Relaxed crystal structures

Nb2FeCo3 (P63/mmc), relaxed in r2SCAN:
{"group": "P6_3/mmc", "cell": {"a": 4.888, "c": 7.613}, "sites": [["Nb", "4f", "1/3", "2/3", 0.0549], ["Fe", "2a", 0, 0, 0], ["Co", "6h", 0.8298, 0.6596, 0.25]]}

Sc2Fe3Si (P63/mmc), relaxed in r2SCAN:
{"group": "P6_3/mmc", "cell": {"a": 4.994, "c": 8.051}, "sites": [["Sc", "4f", "1/3", "2/3", 0.0607], ["Fe", "6h", 0.8297, 0.6594, 0.25], ["Si", "2a", 0, 0, 0]]}

Hf2ReCo3 (P63/mmc), relaxed in r2SCAN:
{"group": "P6_3/mmc", "cell": {"a": 4.973, "c": 8.098}, "sites": [["Hf", "4f", "1/3", "2/3", 0.0621], ["Re", "2a", 0, 0, 0], ["Co", "6h", 0.829, 0.658, 0.25]]}

Nb2Ni3Ge (P63/mmc), relaxed in r2SCAN:
{"group": "P6_3/mmc", "cell": {"a": 4.885, "c": 7.726}, "sites": [["Nb", "4f", "1/3", "2/3", 0.0642], ["Ni", "6h", 0.8293, 0.6586, 0.25], ["Ge", "2a", 0, 0, 0]]}
